Relaxed structures: Ccce AuSn4(010) on F-43m BP(100)

1 cell of AuSn4(010) on 4 of BP(100), with [100] along [01-1]; the film is strained by −1.7% and −2.0% in the plane and +2.2% along its normal. The learned potential PET-MAD placed the film on the substrate, for up to three pairs of terminations. DFT then relaxed up to 6 Å on each side of the interface, with the rest of the substrate held and the rest of the film rigid, and the same atoms of each slab alone.

The interface (4 Au, 40 B, 40 P and 16 Sn atoms), relaxed in r2SCAN+rVV10:
100
Lattice="0 6.4021 0 -6.4021 0 0 0 0 48" pbc="T T F"
P -3.2 1.593 6.747
P -6.401 4.794 6.747
B -4.329 1.6 8.217
B -2.072 1.602 8.22
B -5.274 4.803 8.22
B -1.128 4.801 8.217
P -4.801 0 9.196
P -1.599 0 9.194
P -4.8 3.201 9.194
P -1.599 3.201 9.196
B -6.401 0.044 10.35
B -6.401 3.156 10.351
B -3.2 3.245 10.35
B -3.2 6.357 10.351
P -3.2 1.6 11.462
P 0 1.599 11.501
P -6.401 4.801 11.462
P -3.201 4.801 11.501
B -4.802 1.601 12.613
B -1.601 1.601 12.613
B -4.802 4.802 12.613
B -1.601 4.802 12.613
P -4.802 0 13.745
P -1.601 0 13.745
P -4.802 3.201 13.745
P -1.601 3.201 13.745
B -3.201 0 14.877
B 0 0 14.877
B -3.201 3.201 14.877
B 0 3.201 14.877
P -3.201 1.601 16.009
P 0 1.601 16.009
P -3.201 4.802 16.009
P 0 4.802 16.009
B -4.802 1.601 17.14
B -1.601 1.601 17.14
B -4.802 4.802 17.14
B -1.601 4.802 17.14
P -4.802 0 18.272
P -1.601 0 18.272
P -4.802 3.201 18.272
P -1.601 3.201 18.272
B -3.201 0 19.404
B 0 0 19.404
B -3.201 3.201 19.404
B 0 3.201 19.404
P -3.201 1.601 20.535
P 0 1.601 20.535
P -3.201 4.802 20.535
P 0 4.802 20.535
B -4.802 1.601 21.667
B -1.601 1.601 21.667
B -4.802 4.802 21.667
B -1.601 4.802 21.667
P -4.802 0 22.799
P -1.601 0 22.799
P -4.802 3.201 22.799
P -1.601 3.201 22.799
B -0.001 0 23.937
B -3.2 3.196 23.925
B 0 3.206 23.933
B -3.2 6.401 23.927
P -6.401 1.607 25.072
P -3.205 1.599 25.061
P -3.199 4.795 25.057
P -0.009 4.801 25.079
B -4.794 1.607 26.206
B -1.607 1.608 26.179
B -4.791 4.794 26.174
B -1.62 4.796 26.218
P -1.612 0.031 27.337
P -4.78 6.37 27.328
P -4.799 3.229 27.354
P -1.629 3.172 27.37
B -6.389 0.049 28.374
B -0.009 3.134 28.413
B -3.224 3.228 28.515
B -3.194 6.4 28.469
P -6.159 1.56 29.493
P -2.966 4.838 29.616
Au -3.711 1.606 30.006
Sn -0.348 4.781 30.044
Sn -1.413 1.776 31.456
Sn -4.28 5.825 31.692
Sn -4.921 3.019 32.125
Sn -1.733 6.312 33.88
Sn -5.14 0.603 34.544
Sn -2.842 3.067 34.472
Sn -6.286 3.925 34.548
Au -0.965 1.686 36.115
Au -4.165 4.888 36.115
Sn -3.09 0.615 37.684
Sn -5.244 2.767 37.682
Sn -2.027 3.824 37.724
Sn -6.301 5.96 37.724
Sn -5.686 0.376 40.519
Sn -2.654 2.991 40.516
Sn -2.876 0.183 40.575
Sn -5.463 3.182 40.574
Au -0.968 4.884 41.114

The strained slab of Ccce AuSn4(010) alone (4 Au and 16 Sn atoms), relaxed in r2SCAN+rVV10:
20
Lattice="0 6.4021 0 -6.4021 0 0 0 0 23.04" pbc="T T F"
Au -4.278 2.257 6.516
Sn -2.436 0.506 7.127
Sn -6.12 4.007 7.124
Sn -6.014 0.429 7.191
Sn -2.542 4.084 7.194
Sn -2.145 0.122 10.005
Sn -5.34 1.201 9.972
Sn -3.225 3.317 9.973
Sn -0.017 4.394 10.002
Au -1.082 2.259 11.522
Au -4.283 5.46 11.522
Sn -0.016 0.13 13.131
Sn -3.207 1.187 13.091
Sn -5.361 3.34 13.089
Sn -2.145 4.397 13.132
Sn -5.803 0.948 15.926
Sn -2.771 3.564 15.923
Sn -2.993 0.755 15.982
Sn -5.58 3.754 15.981
Au -1.085 5.456 16.521

The interface (4 Au, 40 B, 40 P and 16 Sn atoms), relaxed in r2SCAN+rVV10:
100
Lattice="0 6.4021 0 -6.4021 0 0 0 0 48" pbc="T T F"
B -3.207 3.197 7.311
B -0.006 6.398 7.311
P -3.199 1.452 7.588
P -0.001 1.741 7.585
P -6.4 4.653 7.588
P -3.202 4.942 7.585
B -4.802 1.599 8.781
B -1.598 1.602 8.784
B -4.799 4.803 8.784
B -1.601 4.8 8.781
P -4.797 0 9.927
P -1.602 0 9.926
P -4.803 3.201 9.926
P -1.596 3.201 9.927
B -3.2 0.001 11.052
B 0 0 11.051
B -6.401 3.202 11.052
B -3.201 3.201 11.051
P -3.201 1.601 12.182
P 0 1.601 12.182
P -3.201 4.802 12.182
P 0 4.802 12.182
B -4.802 1.601 13.314
B -1.601 1.601 13.314
B -4.802 4.802 13.314
B -1.601 4.802 13.314
P -4.802 0 14.446
P -1.601 0 14.446
P -4.802 3.201 14.446
P -1.601 3.201 14.446
B -3.201 0 15.577
B 0 0 15.577
B -3.201 3.201 15.577
B 0 3.201 15.577
P -3.201 1.601 16.709
P 0 1.601 16.709
P -3.201 4.802 16.709
P 0 4.802 16.709
B -4.802 1.601 17.841
B -1.601 1.601 17.841
B -4.802 4.802 17.841
B -1.601 4.802 17.841
P -4.802 0 18.973
P -1.601 0 18.973
P -4.802 3.201 18.973
P -1.601 3.201 18.973
B -3.201 0 20.104
B 0 0 20.104
B -3.201 3.201 20.104
B 0 3.201 20.104
P -3.201 1.601 21.236
P 0 1.601 21.236
P -3.201 4.802 21.236
P 0 4.802 21.236
B -4.802 1.601 22.368
B -1.601 1.601 22.368
B -4.802 4.802 22.368
B -1.601 4.802 22.368
P -4.802 0.008 23.502
P -1.602 0.008 23.502
P -4.803 3.193 23.5
P -1.598 3.195 23.502
B -3.203 0.009 24.64
B -0.001 0.014 24.634
B -6.4 3.196 24.642
B -3.202 3.189 24.626
P -6.401 4.813 25.742
P -3.206 4.793 25.735
P -6.398 1.602 25.801
P -3.201 1.606 25.796
B -1.608 4.793 26.85
B -4.802 4.815 26.865
B -4.795 1.611 26.963
B -1.603 1.593 26.956
P -1.553 3.237 28.04
P -1.656 6.345 28.009
P -4.723 6.375 28.028
P -4.867 3.258 28.05
B -0.016 3.453 29.121
B -3.186 6.218 29.163
Au -0.013 5.682 29.691
Sn -3.204 3.943 29.836
Sn -0.029 1.781 30.825
Sn -2.963 1.235 30.96
Sn -5.635 4.524 31.941
Sn -4.164 0.358 33.479
Sn -0.358 1.887 33.932
Sn -3.548 3.208 34.04
Sn -1.24 5.091 34.047
Au -2.434 0.719 35.674
Au -5.635 3.92 35.674
Sn -0.314 1.797 37.241
Sn -4.563 6.045 37.243
Sn -3.506 2.854 37.283
Sn -1.37 4.983 37.283
Sn -0.728 2.016 40.133
Sn -4.324 2.239 40.078
Sn -0.537 5.609 40.075
Sn -4.131 5.831 40.134
Au -2.43 3.923 40.673
